Relaxed structures from a DFT study of N2 adsorbed on bare Cu2O(111)

They can include metastable forms and reference structures, such as a clean host or a free molecule. Learned potentials proposed many of the starting structures, and made any amorphous part.

A slab (64 Cu, 2 N and 32 O atoms), relaxed in r2SCAN+rVV10 with the first 48 atoms held:
98
Lattice="11.9648 0 0 -5.9824 10.3618 0 0 0 26" pbc="T T F"
O 3.5 1.739 5
O 9.482 1.739 5
O 0.509 6.92 5
O 6.491 6.92 5
Cu -1.04 2.603 5.627
Cu 4.942 2.603 5.627
Cu -4.031 7.784 5.627
Cu 1.951 7.784 5.627
Cu 3.378 0.077 5.687
Cu 9.361 0.077 5.687
Cu 2.124 2.662 5.716
Cu 8.107 2.662 5.716
Cu 0.387 5.258 5.687
Cu 6.369 5.258 5.687
Cu -0.867 7.843 5.716
Cu 5.116 7.843 5.716
O 0.505 3.472 6.111
O 6.487 3.472 6.111
O -2.486 8.653 6.111
O 3.496 8.653 6.111
Cu -2.011 4.684 6.224
Cu 3.971 4.684 6.224
Cu -5.002 9.865 6.224
Cu 0.98 9.865 6.224
O -0.15 0.395 7.472
O 5.833 0.395 7.472
O -3.141 5.576 7.472
O 2.841 5.576 7.472
Cu 0.05 3.676 7.914
Cu 6.032 3.676 7.914
Cu -2.941 8.857 7.914
Cu 3.041 8.857 7.914
Cu 1.334 1.229 8.211
Cu 4.325 1.218 8.158
Cu 7.316 1.229 8.211
Cu 10.307 1.218 8.158
Cu -1.658 6.41 8.211
Cu 1.334 6.399 8.158
Cu 4.325 6.41 8.211
Cu 7.316 6.399 8.158
Cu 2.772 3.872 8.253
Cu 8.754 3.872 8.253
Cu -0.219 9.053 8.253
Cu 5.763 9.053 8.253
O 2.842 2.11 8.836
O 8.824 2.11 8.836
O -0.149 7.291 8.836
O 5.833 7.291 8.836
O -0.249 3.801 9.735
O 5.744 3.816 9.74
O -3.249 8.888 9.743
O 2.755 9.007 9.741
Cu 1.261 4.739 10.284
Cu -1.746 9.846 10.271
Cu -4.733 9.855 10.287
Cu -0.22 2.08 10.428
Cu 5.732 2.093 10.43
Cu 4.27 4.735 10.37
Cu 2.775 7.286 10.433
Cu 1.271 9.907 10.394
Cu 4.254 9.863 10.43
Cu -1.74 4.609 10.474
Cu 7.253 4.624 10.467
Cu -3.215 7.172 10.457
Cu 2.813 1.773 10.662
Cu 8.752 2.02 10.661
Cu -0.149 7.038 10.671
Cu 5.786 7.122 10.664
O 5.708 0.353 11.035
O 11.753 0.353 11.078
O 2.764 5.554 11.062
O 8.749 5.464 11.206
Cu 2.586 4.12 12.294
Cu -0.485 9.407 12.378
O 2.85 1.199 12.453
O 8.681 1.968 12.497
O -0.037 6.611 12.49
O 5.722 6.925 12.506
Cu 6.277 9.669 12.575
Cu 8.673 0.139 12.746
Cu 10.363 2.645 12.812
Cu 7.057 2.78 12.782
Cu 5.636 5.116 12.836
Cu 1.346 7.8 12.798
Cu 4.251 8.006 12.778
Cu 4.194 2.393 12.875
Cu 0.09 4.804 12.864
Cu 1.371 2.182 12.952
Cu 8.536 5.008 12.994
Cu -1.59 7.416 13.041
Cu -3.107 9.792 12.986
Cu 7.34 7.58 13.056
O 2.737 8.806 13.341
O -0.026 3.136 13.542
O 5.524 3.436 13.472
O -3.068 8.149 13.757
N 8.651 4.816 14.793
N 8.692 4.691 15.886

A slab (64 Cu and 32 O atoms), relaxed in r2SCAN+rVV10 with the first 48 atoms held:
96
Lattice="11.9648 0 0 -5.9824 10.3618 0 0 0 26" pbc="T T F"
O 3.5 1.739 5
O 9.482 1.739 5
O 0.509 6.92 5
O 6.491 6.92 5
Cu -1.04 2.603 5.627
Cu 4.942 2.603 5.627
Cu -4.031 7.784 5.627
Cu 1.951 7.784 5.627
Cu 3.378 0.077 5.687
Cu 9.361 0.077 5.687
Cu 2.124 2.662 5.716
Cu 8.107 2.662 5.716
Cu 0.387 5.258 5.687
Cu 6.369 5.258 5.687
Cu -0.867 7.843 5.716
Cu 5.116 7.843 5.716
O 0.505 3.472 6.111
O 6.487 3.472 6.111
O -2.486 8.653 6.111
O 3.496 8.653 6.111
Cu -2.011 4.684 6.224
Cu 3.971 4.684 6.224
Cu -5.002 9.865 6.224
Cu 0.98 9.865 6.224
O -0.15 0.395 7.472
O 5.833 0.395 7.472
O -3.141 5.576 7.472
O 2.841 5.576 7.472
Cu 0.05 3.676 7.914
Cu 6.032 3.676 7.914
Cu -2.941 8.857 7.914
Cu 3.041 8.857 7.914
Cu 1.334 1.229 8.211
Cu 4.325 1.218 8.158
Cu 7.316 1.229 8.211
Cu 10.307 1.218 8.158
Cu -1.658 6.41 8.211
Cu 1.334 6.399 8.158
Cu 4.325 6.41 8.211
Cu 7.316 6.399 8.158
Cu 2.772 3.872 8.253
Cu 8.754 3.872 8.253
Cu -0.219 9.053 8.253
Cu 5.763 9.053 8.253
O 2.842 2.11 8.836
O 8.824 2.11 8.836
O -0.149 7.291 8.836
O 5.833 7.291 8.836
O -0.259 3.735 9.737
O 5.751 3.795 9.744
O -3.253 8.97 9.727
O 2.724 8.965 9.739
Cu 1.235 4.689 10.3
Cu 4.251 4.691 10.346
Cu 7.289 4.703 10.276
Cu -4.757 9.909 10.271
Cu -1.73 9.899 10.258
Cu -0.238 2.016 10.449
Cu 5.729 2.073 10.438
Cu -1.731 4.605 10.441
Cu -3.216 7.243 10.402
Cu 2.76 7.236 10.429
Cu 4.213 9.837 10.427
Cu 1.254 9.876 10.421
Cu 2.757 1.758 10.667
Cu 8.705 1.973 10.664
Cu -0.156 7.036 10.668
Cu 5.713 7.025 10.67
O 11.701 0.297 11.133
O 5.719 0.351 11.101
O -3.191 5.527 11.095
O 2.745 5.497 11.06
Cu 2.651 4.026 12.264
Cu 6.12 9.249 12.346
O 2.704 1.077 12.434
Cu -0.601 9.334 12.365
O 8.594 1.848 12.506
O -0.093 6.618 12.488
O 5.578 6.56 12.486
Cu 8.051 4.67 12.634
Cu 8.652 0.023 12.762
Cu 10.226 2.648 12.807
Cu 0.013 4.805 12.822
Cu 4.184 7.73 12.794
Cu 1.318 7.762 12.801
Cu 1.271 2.161 12.872
Cu -3.264 9.637 12.896
Cu 4.085 2.184 12.955
Cu 6.991 2.556 13.017
Cu 5.546 4.783 12.98
Cu 7.203 7.247 13.012
Cu -1.707 7.332 12.988
O 2.764 8.689 13.346
O -0.122 3.128 13.456
O -3.248 7.982 13.645
O 5.425 3.128 13.69
